Relaxed structures from a DFT study of a Si dangling bond (backed by two Si and one O) near the interface of SiO2 on Si(001)

They can include metastable forms and reference structures, such as a clean host or a free molecule. Learned potentials proposed many of the starting structures, and made any amorphous part.

A reaction's end (FH6O86Si166, net moment 1 μB), relaxed in r2SCAN:
259
Lattice="12.1738 0 0 0 12.1738 0 -0.3008 0.1299 29.8115" pbc="T T T"
O 0.978 8.325 0
O 5.985 6.069 0.1
Si 9.37 11.245 0.115
O 3.824 1.386 0.211
Si 2.474 8.946 0.406
Si 2.274 0.922 0.542
O 10.429 10.085 0.48
Si 4.497 5.552 0.638
Si 11.739 7.675 0.63
Si 7.126 10.563 0.629
Si 5.303 1.921 0.696
Si 11.921 3.905 0.73
Si 7.473 6.616 0.669
Si 9.573 3.282 0.891
O 9.891 0.302 1.014
Si 2.335 10.979 1.681
Si 3.53 7.338 1.825
Si 6.126 0.078 1.923
Si 1.128 2.432 1.95
Si 7.215 8.586 1.932
Si 10.92 9.428 1.924
Si 8.426 4.964 2.031
Si 12.114 5.865 1.979
Si 4.834 3.735 2.068
Si 9.673 1.393 2.218
Si 4.185 11.558 3.146
Si 5.337 8.007 3.241
Si 0.527 10.414 3.163
Si 2.931 3.138 3.314
Si 1.776 6.638 3.258
Si 9.051 9.09 3.33
Si 7.816 0.687 3.433
Si 11.593 1.78 3.449
Si 6.655 4.282 3.408
Si 10.26 5.552 3.384
Si 1.135 8.546 4.542
Si 3.556 1.217 4.561
Si 6.003 6.176 4.641
Si 4.763 9.802 4.628
Si 10.887 3.677 4.692
Si 2.375 4.915 4.722
Si 8.452 10.959 4.668
Si -0.038 12.107 4.722
Si 7.215 2.48 4.787
Si 9.663 7.34 4.758
Si 1.789 0.606 6.017
Si 5.341 1.831 6.019
Si 0.531 4.303 6.046
Si 4.211 5.526 6.038
Si 11.532 7.968 6.018
Si 2.94 9.153 5.972
Si 6.605 10.366 6.011
Si 10.271 11.554 6.046
Si 9.075 3.07 6.078
Si 7.812 6.732 6.058
Si 9.678 1.226 7.397
Si 1.151 2.451 7.368
Si 4.784 3.672 7.38
Si 8.437 4.9 7.412
Si -0.065 6.132 7.39
Si 3.576 7.351 7.377
Si 7.215 8.556 7.407
Si 10.888 9.753 7.418
Si 2.366 10.962 7.38
Si 5.994 12.192 7.378
Si 7.831 0.634 8.734
Si 11.502 1.853 8.743
Si 2.964 3.074 8.739
Si 10.278 5.519 8.748
Si 1.76 6.723 8.746
Si 4.18 11.569 8.747
Si 6.608 4.267 8.756
Si 5.399 7.934 8.764
Si 9.051 9.141 8.772
Si 0.538 10.39 8.758
Si -0.068 0.049 10.117
Si 3.568 1.241 10.092
Si 7.239 2.454 10.113
Si 10.903 3.689 10.105
Si 2.377 4.896 10.11
Si 5.993 6.087 10.129
Si 9.644 7.301 10.135
Si 1.13 8.544 10.094
Si 4.795 9.76 10.113
Si 8.442 10.993 10.102
Si 5.398 1.839 11.447
Si 2.959 9.131 11.438
Si 1.752 0.656 11.483
Si 9.068 3.097 11.466
Si 0.572 4.274 11.472
Si 4.174 5.491 11.517
Si 7.821 6.673 11.505
Si 11.484 7.924 11.462
Si 6.617 10.391 11.463
Si 10.266 11.622 11.458
Si 9.686 1.293 12.823
Si 4.808 3.634 12.846
Si -0.03 6.096 12.813
Si 7.191 8.54 12.787
Si 10.838 9.765 12.774
Si 2.346 10.953 12.764
Si 6.002 12.217 12.831
Si 1.189 2.481 12.892
Si 8.45 4.859 12.918
Si 3.538 7.343 12.854
Si 8.99 9.195 14.121
Si 0.516 10.314 14.086
Si 4.146 11.549 14.135
Si 7.836 0.742 14.162
Si 11.5 1.897 14.216
Si 10.359 5.505 14.191
Si 5.377 7.976 14.169
Si 3.053 3.006 14.286
Si 6.579 4.224 14.276
Si 1.743 6.691 14.252
Si 9.719 7.398 15.435
Si 8.366 11.061 15.443
Si -0.075 12.149 15.412
Si 5.979 6.161 15.494
Si 3.598 1.102 15.63
Si 10.934 3.706 15.649
Si 2.512 4.885 15.602
Si 1.059 8.539 15.564
Si 4.783 9.781 15.555
Si 7.143 2.388 15.74
Si 7.944 6.595 16.659
Si 10.295 11.44 16.693
Si 1.789 0.104 16.811
Si 2.838 9.351 16.823
Si 6.442 10.931 16.79
Si 8.879 3.561 16.863
Si 0.698 4.318 16.938
Si 11.254 8.45 16.887
Si 5.539 1.046 17.002
Si 4.309 5.568 17.023
O 8.296 5.066 17.146
O 10.742 9.956 17.239
O 2.332 10.82 17.329
O 0.409 5.779 17.603
H 4.8 4.344 17.727
O 7.848 7.619 17.925
O 1.285 0.77 18.21
O 1.065 3.357 18.209
O 3.071 8.422 18.169
O 6.873 10.149 18.179
O 9.173 3.084 18.436
O 11.329 7.83 18.399
F 8.154 0.697 18.527
H 8.546 1.553 18.646
Si 4.142 7.296 18.661
Si 11.702 6.33 18.837
Si 7.026 8.674 18.826
O 10.368 5.432 18.957
O 5.537 8.063 18.982
Si 1.606 2.094 19.061
Si 4.633 1.347 19.213
O 3.216 2.189 19.266
Si 9.655 4.144 19.605
O 4.351 12.023 19.816
O 3.702 6.713 20.138
O 5.658 2.133 20.199
O 0.388 6.301 20.183
O 7.832 8.816 20.216
O 8.394 4.642 20.448
O 0.794 1.977 20.459
O 10.747 3.383 20.475
H 2.143 11.025 20.58
O 6.063 5.737 20.795
H 2.402 7.939 21.076
O 8.678 11.168 21.127
Si 3.473 11.396 21.053
O 10.599 0.857 21.154
O 8.044 1.544 21.154
Si 11.541 2.186 21.188
Si 4.692 6.358 21.395
Si 6.562 2.051 21.538
Si 7.257 4.944 21.537
Si 8.114 9.709 21.537
Si 9.112 0.442 21.669
Si 0.529 6.932 21.661
O 1.709 8.029 21.738
O 4.205 10.097 21.682
O 6.7 3.548 22.141
O 11.315 7.646 22.057
O 3.36 0.351 22.212
O 5.045 7.699 22.211
O 3.996 5.237 22.324
O 6.719 9.811 22.334
O 9.208 9.059 22.514
O 0.78 5.671 22.643
Si 5.228 9.258 22.597
O 5.874 1.084 22.65
O 11.774 2.667 22.713
O 7.775 5.865 22.764
Si 4.346 1.136 23.217
O 3.899 2.682 23.176
O 9.967 4.59 23.193
Si 10.393 8.249 23.223
O 9.037 0.487 23.287
Si 3.873 4.23 23.586
Si 10.991 3.521 23.845
Si 8.953 5.667 23.859
O 9.733 7.055 24.108
Si 1.073 5.304 24.181
O 11.297 9.156 24.223
O 4.973 9.433 24.197
O 2.452 4.494 24.295
O 11.318 0.255 24.46
Si 9.858 0.93 24.596
O 4.26 0.452 24.69
O 10.08 2.525 24.729
O -0.102 4.327 24.738
O 5.043 4.511 24.679
O 1.142 6.666 25.03
O 1.712 11.995 24.968
O 4.81 7.052 25.127
O 8.385 5.115 25.258
Si 5.437 8.507 25.449
O 7.065 8.495 25.595
Si 0.234 12.164 25.608
Si 11.186 9.384 25.833
Si 3.101 12.277 25.767
O 9.089 0.448 25.909
Si 4.947 5.621 25.856
O 9.592 9.43 26.09
O -0.239 10.758 26.299
Si 1.123 7.379 26.478
O 2.268 8.524 26.499
O 0.326 1.325 26.566
O 11.87 8.141 26.636
Si 8.076 9.265 26.611
O 2.923 1.397 26.736
Si 7.752 5.074 26.738
O 6.282 5.743 26.748
O 3.323 11.006 26.736
O 3.676 5.259 26.765
O 7.46 10.753 26.806
O 4.826 8.969 26.881
O 7.464 3.551 27.179
Si 8.286 12.093 27.183
Si 3.332 9.477 27.256
Si 1.568 1.931 27.459
O 1.756 3.552 27.614
O 1.386 6.212 27.592
O 7.275 1.033 27.753
Si 2.48 5.011 27.812
O 8.737 5.875 27.75
O 8.174 8.471 28.014
Si 7.292 2.514 28.398
O 9.327 11.721 28.362
Si 8.745 7.152 28.784
O 3.029 9.377 28.845
O 1.279 1.212 28.885
H -0.153 4.273 29.132
O 5.9 2.611 29.238
H 6.041 10.477 29.196
O 8.57 2.792 29.343
O 3.165 5.157 29.274
O 10.275 7.422 29.317

A reaction's end (FH6O86Si166, net moment 1 μB), relaxed in r2SCAN:
259
Lattice="12.1738 0 0 0 12.1738 0 -0.3008 0.1299 29.8115" pbc="T T T"
O 0.979 8.323 -0.002
O 5.984 6.068 0.097
Si 9.375 11.25 0.098
O 3.819 1.388 0.202
Si 2.474 8.942 0.404
Si 2.27 0.923 0.538
O 10.434 10.089 0.465
Si 4.496 5.55 0.634
Si 11.739 7.673 0.625
Si 7.13 10.565 0.617
Si 5.3 1.92 0.686
Si 11.922 3.907 0.726
Si 7.473 6.614 0.663
Si 9.574 3.283 0.883
O 9.895 0.304 1.001
Si 2.337 10.979 1.674
Si 3.532 7.336 1.823
Si 6.128 0.079 1.911
Si 1.13 2.435 1.947
Si 7.218 8.588 1.92
Si 10.921 9.432 1.911
Si 8.428 4.964 2.027
Si 12.116 5.866 1.976
Si 4.836 3.733 2.063
Si 9.676 1.393 2.208
Si 4.189 11.56 3.136
Si 5.341 8.01 3.232
Si 0.528 10.417 3.154
Si 2.934 3.141 3.309
Si 1.778 6.639 3.254
Si 9.054 9.094 3.319
Si 7.818 0.689 3.422
Si 11.594 1.783 3.443
Si 6.658 4.282 3.402
Si 10.262 5.554 3.379
Si 1.139 8.55 4.533
Si 3.561 1.22 4.553
Si 6.007 6.179 4.631
Si 4.768 9.805 4.619
Si 10.89 3.68 4.687
Si 2.379 4.918 4.717
Si 9.667 7.345 4.749
Si 8.457 10.962 4.658
Si -0.034 12.109 4.713
Si 7.221 2.481 4.779
Si 1.795 0.61 6.008
Si 5.347 1.835 6.011
Si 0.535 4.308 6.04
Si 4.218 5.531 6.03
Si 7.814 6.738 6.047
Si 11.536 7.974 6.009
Si 2.946 9.158 5.96
Si 6.611 10.37 6.001
Si 10.275 11.557 6.037
Si 9.079 3.073 6.072
Si 9.685 1.229 7.391
Si 1.158 2.456 7.359
Si 4.792 3.678 7.371
Si 8.441 4.906 7.4
Si -0.058 6.141 7.382
Si 3.584 7.358 7.366
Si 7.221 8.562 7.398
Si 10.893 9.758 7.41
Si 2.375 10.967 7.37
Si 6.003 12.196 7.37
Si 7.838 0.639 8.727
Si 11.511 1.858 8.736
Si 2.971 3.081 8.729
Si 6.614 4.273 8.748
Si 10.281 5.527 8.733
Si 1.77 6.735 8.737
Si 0.548 10.395 8.746
Si 4.189 11.574 8.737
Si 5.404 7.941 8.756
Si 9.057 9.146 8.763
Si -0.052 0.053 10.107
Si 3.58 1.248 10.079
Si 7.247 2.461 10.105
Si 10.904 3.699 10.088
Si 2.384 4.906 10.096
Si 6 6.096 10.12
Si 9.653 7.307 10.126
Si 1.146 8.557 10.088
Si 4.804 9.768 10.107
Si 8.451 10.998 10.094
Si 5.405 1.849 11.439
Si 0.571 4.29 11.448
Si 11.5 7.928 11.445
Si 2.973 9.149 11.443
Si 10.282 11.626 11.443
Si 1.771 0.663 11.475
Si 9.077 3.104 11.457
Si 4.18 5.501 11.505
Si 7.829 6.678 11.496
Si 6.626 10.397 11.456
Si 6.018 0.055 12.82
Si 9.702 1.295 12.807
Si 4.809 3.645 12.834
Si -0.021 6.106 12.803
Si 3.549 7.351 12.847
Si 7.206 8.547 12.778
Si 10.863 9.769 12.754
Si 2.376 10.978 12.78
Si 1.189 2.497 12.855
Si 8.455 4.864 12.911
Si 7.856 0.737 14.146
Si 9.021 9.189 14.099
Si 0.536 10.323 14.081
Si 11.521 1.907 14.191
Si 10.367 5.509 14.181
Si 1.752 6.7 14.245
Si 5.391 7.98 14.161
Si 4.186 11.585 14.17
Si 3.038 3.032 14.259
Si 6.578 4.227 14.267
Si 9.736 7.402 15.432
Si 8.384 11.043 15.416
Si -0.054 12.162 15.393
Si 5.989 6.166 15.491
Si 3.565 1.155 15.61
Si 10.952 3.707 15.622
Si 2.513 4.898 15.6
Si 1.079 8.548 15.559
Si 4.803 9.779 15.558
Si 7.179 2.392 15.709
Si 7.965 6.572 16.65
Si 10.315 11.419 16.664
Si 1.802 0.107 16.818
Si 2.862 9.353 16.826
Si 6.491 10.862 16.797
Si 8.921 3.529 16.863
Si 0.692 4.325 16.925
Si 11.276 8.456 16.879
Si 4.317 5.568 17.017
O 8.322 5.041 17.082
O 10.769 9.966 17.229
Si 5.98 0.993 17.331
O 2.359 10.829 17.322
O 0.402 5.778 17.604
H 4.804 4.337 17.709
F 10.046 0.199 17.915
O 7.88 7.533 17.962
O 1.244 0.752 18.202
H 7.221 1.01 18.213
O 1.034 3.343 18.184
O 3.098 8.426 18.172
O 6.967 10.071 18.164
O 9.245 3.109 18.413
O 11.36 7.851 18.393
Si 4.159 7.288 18.666
Si 11.71 6.346 18.844
Si 7.069 8.608 18.844
Si 1.568 2.084 19.042
O 10.363 5.482 18.986
O 5.561 8.043 18.986
O 3.181 2.175 19.215
Si 4.588 1.333 19.26
Si 9.668 4.152 19.585
O 4.291 12.005 19.844
O 3.713 6.704 20.139
O 0.417 6.328 20.179
O 7.862 8.761 20.239
O 5.529 2.151 20.305
O 0.778 1.974 20.449
O 8.39 4.627 20.426
O 10.765 3.43 20.49
H 2.096 11.012 20.652
O 6.059 5.695 20.802
O 10.569 0.881 21.123
O 7.966 1.456 21.073
H 2.41 7.962 21.105
O 8.707 11.133 21.109
Si 3.439 11.374 21.096
Si 11.523 2.197 21.176
Si 4.697 6.336 21.398
Si 7.273 4.92 21.531
Si 8.125 9.687 21.542
Si 9.092 0.433 21.627
Si 6.539 2.03 21.561
Si 0.534 6.938 21.668
O 4.183 10.065 21.689
O 1.723 8.024 21.777
O 11.318 7.659 22.051
O 6.754 3.518 22.161
O 5.064 7.678 22.209
O 3.362 0.328 22.256
O 3.989 5.223 22.328
O 6.711 9.813 22.304
O 0.764 5.67 22.647
O 9.197 9.052 22.552
Si 5.23 9.241 22.589
O 5.882 1.074 22.704
O 11.766 2.644 22.713
O 7.787 5.86 22.749
O 9.023 0.515 23.247
O 3.893 2.67 23.196
O 9.963 4.572 23.191
Si 10.399 8.24 23.232
Si 4.348 1.125 23.251
Si 3.865 4.22 23.593
Si 10.987 3.504 23.843
Si 8.956 5.656 23.851
O 9.752 7.034 24.109
Si 1.061 5.297 24.183
O 11.305 9.144 24.232
O 4.985 9.421 24.189
O 2.443 4.493 24.297
O 11.296 0.237 24.456
Si 9.838 0.923 24.572
O 4.257 0.446 24.725
O 10.075 2.513 24.733
O -0.106 4.311 24.737
O 5.036 4.506 24.683
O 1.125 6.656 25.038
O 1.698 11.997 24.974
O 4.804 7.046 25.132
O 8.375 5.114 25.25
Si 5.436 8.499 25.447
O 7.064 8.482 25.599
Si 0.216 12.163 25.607
Si 11.183 9.38 25.839
Si 3.083 12.273 25.783
O 9.054 0.432 25.874
Si 4.941 5.614 25.86
O 9.588 9.425 26.088
O -0.249 10.757 26.306
Si 1.115 7.373 26.483
O 2.265 8.513 26.499
O 0.305 1.325 26.565
O 11.865 8.141 26.649
Si 8.073 9.258 26.611
O 2.903 1.393 26.75
Si 7.748 5.071 26.731
O 3.3 11 26.75
O 3.668 5.254 26.768
O 6.275 5.735 26.753
O 7.451 10.743 26.811
O 4.823 8.973 26.874
O 7.466 3.546 27.171
Si 8.276 12.088 27.169
Si 3.326 9.469 27.256
Si 1.546 1.931 27.461
O 1.741 3.552 27.617
O 1.379 6.209 27.6
O 7.272 1.029 27.748
O 8.736 5.871 27.743
Si 2.471 5.007 27.815
O 8.175 8.467 28.016
O 9.33 11.727 28.344
Si 7.289 2.511 28.391
Si 8.745 7.145 28.779
O 3.033 9.362 28.846
O 1.259 1.215 28.889
H -0.15 4.277 29.129
O 5.896 2.611 29.228
H 6.041 10.478 29.186
O 8.565 2.792 29.339
O 3.161 5.152 29.277
O 10.275 7.414 29.314

A reaction's end (FH5O86Si166), relaxed in r2SCAN:
258
Lattice="12.1738 0 0 0 12.1738 0 -0.3008 0.1299 29.8115" pbc="T T T"
O 0.974 8.328 0.001
O 5.979 6.071 0.103
Si 9.366 11.251 0.109
O 3.817 1.389 0.212
Si 2.469 8.951 0.404
Si 2.267 0.925 0.539
O 10.425 10.091 0.477
Si 4.49 5.553 0.638
Si 11.735 7.679 0.632
Si 7.122 10.567 0.628
Si 5.296 1.922 0.699
Si 11.915 3.91 0.731
Si 7.467 6.619 0.673
Si 9.566 3.285 0.892
O 9.885 0.307 1.011
Si 2.329 10.983 1.681
Si 3.525 7.341 1.825
Si 6.12 0.08 1.924
Si 1.121 2.435 1.949
Si 7.21 8.591 1.933
Si 10.914 9.433 1.923
Si 8.42 4.967 2.035
Si 12.108 5.87 1.982
Si 4.827 3.737 2.071
Si 9.668 1.396 2.218
Si 4.179 11.561 3.147
Si 5.332 8.01 3.242
Si 0.521 10.418 3.164
Si 2.925 3.141 3.316
Si 1.771 6.642 3.26
Si 9.046 9.094 3.331
Si 7.811 0.69 3.434
Si 11.587 1.783 3.449
Si 6.649 4.285 3.411
Si 10.254 5.556 3.386
Si 1.129 8.55 4.543
Si 3.55 1.221 4.563
Si 5.998 6.18 4.643
Si 4.756 9.805 4.63
Si 10.881 3.68 4.694
Si 2.369 4.918 4.723
Si 8.447 10.962 4.67
Si -0.044 12.111 4.723
Si 7.21 2.482 4.789
Si 9.657 7.344 4.76
Si 1.784 0.61 6.019
Si 5.336 1.835 6.022
Si 0.525 4.307 6.048
Si 4.206 5.53 6.04
Si 11.526 7.972 6.021
Si 2.934 9.157 5.974
Si 6.599 10.37 6.013
Si 10.265 11.558 6.048
Si 9.069 3.073 6.08
Si 7.805 6.737 6.061
Si 9.672 1.23 7.4
Si 1.145 2.456 7.37
Si 4.779 3.677 7.383
Si 8.432 4.904 7.415
Si -0.07 6.136 7.393
Si 3.57 7.355 7.38
Si 7.208 8.56 7.411
Si 10.882 9.756 7.42
Si 2.36 10.966 7.383
Si 5.989 12.195 7.381
Si 7.825 0.639 8.737
Si 11.497 1.858 8.746
Si 2.959 3.079 8.742
Si 6.603 4.272 8.76
Si 10.273 5.523 8.752
Si 1.756 6.727 8.75
Si 5.391 7.939 8.77
Si 9.045 9.145 8.775
Si 0.533 10.394 8.761
Si 4.174 11.574 8.75
Si -0.073 0.054 10.121
Si 3.563 1.247 10.095
Si 7.234 2.459 10.118
Si 10.898 3.693 10.11
Si 2.374 4.9 10.115
Si 5.988 6.093 10.135
Si 9.639 7.305 10.139
Si 1.125 8.549 10.097
Si 4.787 9.766 10.12
Si 8.436 10.998 10.104
Si 2.95 9.137 11.447
Si 1.747 0.662 11.486
Si 5.391 1.847 11.45
Si 9.063 3.102 11.472
Si 0.569 4.278 11.476
Si 4.171 5.495 11.524
Si 7.815 6.676 11.511
Si 11.48 7.926 11.463
Si 6.611 10.397 11.466
Si 10.26 11.627 11.46
Si 9.681 1.296 12.829
Si -0.034 6.101 12.817
Si 7.186 8.546 12.791
Si 10.833 9.768 12.773
Si 2.336 10.961 12.773
Si 5.996 12.225 12.833
Si 1.187 2.486 12.896
Si 4.808 3.638 12.857
Si 8.445 4.863 12.925
Si 3.533 7.348 12.859
Si 8.99 9.192 14.121
Si 0.504 10.324 14.095
Si 4.142 11.553 14.14
Si 7.828 0.748 14.169
Si 11.498 1.906 14.218
Si 10.356 5.507 14.195
Si 5.374 7.978 14.174
Si 3.05 3.013 14.295
Si 6.579 4.223 14.289
Si 1.738 6.695 14.257
Si 9.72 7.399 15.442
Si 8.349 11.055 15.439
Si -0.082 12.16 15.423
Si 5.976 6.164 15.5
Si 3.595 1.103 15.637
Si 2.504 4.891 15.613
Si 1.055 8.546 15.565
Si 4.774 9.782 15.561
Si 10.923 3.71 15.651
Si 7.155 2.392 15.762
Si 7.943 6.593 16.662
Si 10.283 11.418 16.682
Si 1.784 0.106 16.823
Si 2.832 9.353 16.832
Si 6.433 10.929 16.799
Si 8.892 3.553 16.908
Si 0.682 4.326 16.94
Si 11.255 8.456 16.891
Si 5.541 1.052 17.012
Si 4.306 5.572 17.029
O 8.294 5.067 17.139
O 10.733 9.961 17.243
O 2.325 10.822 17.338
O 0.398 5.787 17.606
H 4.797 4.347 17.73
F 10.007 0.192 17.939
O 7.848 7.628 17.921
O 1.27 0.77 18.217
O 1.042 3.358 18.207
O 3.067 8.423 18.176
O 6.883 10.16 18.192
O 9.229 3.119 18.45
O 11.351 7.854 18.406
Si 4.142 7.299 18.668
Si 7.028 8.676 18.83
Si 11.715 6.353 18.853
O 10.374 5.482 19.005
O 5.536 8.073 18.977
Si 1.587 2.1 19.061
Si 4.611 1.355 19.214
O 3.199 2.199 19.249
Si 9.674 4.161 19.615
O 4.333 12.027 19.809
O 3.71 6.717 20.145
O 5.623 2.147 20.203
O 0.434 6.338 20.18
O 7.834 8.812 20.22
O 0.794 1.987 20.468
O 10.771 3.429 20.512
O 8.406 4.654 20.458
H 2.137 11.012 20.584
O 6.065 5.723 20.807
O 8.005 1.482 21.077
H 2.412 7.976 21.113
O 8.716 11.151 21.126
Si 3.465 11.395 21.053
O 10.596 0.88 21.152
Si 11.54 2.204 21.197
Si 4.7 6.359 21.402
Si 6.557 2.036 21.52
Si 7.267 4.933 21.542
Si 8.125 9.705 21.54
Si 9.112 0.447 21.646
Si 0.546 6.938 21.673
O 4.211 10.103 21.681
O 1.729 8.031 21.789
O 6.73 3.523 22.136
O 11.325 7.646 22.059
O 3.349 0.356 22.206
O 5.062 7.705 22.207
O 3.996 5.247 22.336
O 6.725 9.827 22.329
O 9.203 9.039 22.522
O 5.866 1.075 22.638
O 0.78 5.666 22.645
Si 5.237 9.265 22.594
O 11.781 2.657 22.733
O 7.769 5.852 22.78
Si 4.34 1.137 23.21
O 3.902 2.686 23.172
O 9.964 4.577 23.203
Si 10.397 8.238 23.227
O 9.02 0.533 23.264
Si 3.873 4.231 23.591
Si 10.994 3.515 23.858
Si 8.954 5.656 23.866
O 9.742 7.042 24.111
Si 1.073 5.302 24.184
O 11.295 9.151 24.226
O 4.979 9.434 24.194
O 2.451 4.492 24.301
O 11.293 0.239 24.459
Si 9.841 0.934 24.587
O 4.248 0.451 24.681
O -0.101 4.329 24.748
O 5.042 4.51 24.684
O 10.087 2.523 24.751
O 1.142 6.667 25.029
O 1.696 11.997 24.96
O 4.805 7.053 25.129
O 8.389 5.112 25.27
Si 5.434 8.507 25.448
O 7.061 8.492 25.598
Si 0.219 12.162 25.603
Si 11.181 9.381 25.835
Si 3.087 12.277 25.757
O 9.058 0.443 25.89
Si 4.945 5.622 25.86
O 9.587 9.429 26.093
O -0.244 10.756 26.301
Si 1.118 7.378 26.478
O 2.262 8.524 26.501
O 0.313 1.323 26.562
O 11.865 8.138 26.638
Si 8.072 9.263 26.614
O 2.911 1.397 26.727
Si 7.747 5.073 26.745
O 3.31 11.007 26.727
O 3.674 5.258 26.769
O 6.279 5.747 26.751
O 7.452 10.748 26.814
O 4.82 8.975 26.878
O 7.454 3.551 27.183
Si 8.275 12.092 27.179
Si 3.325 9.481 27.253
Si 1.558 1.93 27.453
O 1.75 3.551 27.613
O 1.381 6.21 27.592
O 7.267 1.032 27.756
Si 2.475 5.009 27.812
O 8.732 5.87 27.762
O 8.17 8.468 28.017
Si 7.284 2.513 28.401
O 9.324 11.728 28.355
Si 8.74 7.151 28.789
O 3.023 9.384 28.843
O 1.273 1.212 28.881
H -0.158 4.279 29.134
O 5.893 2.611 29.242
H 6.033 10.48 29.197
O 8.562 2.793 29.346
O 3.159 5.156 29.276
O 10.27 7.423 29.32
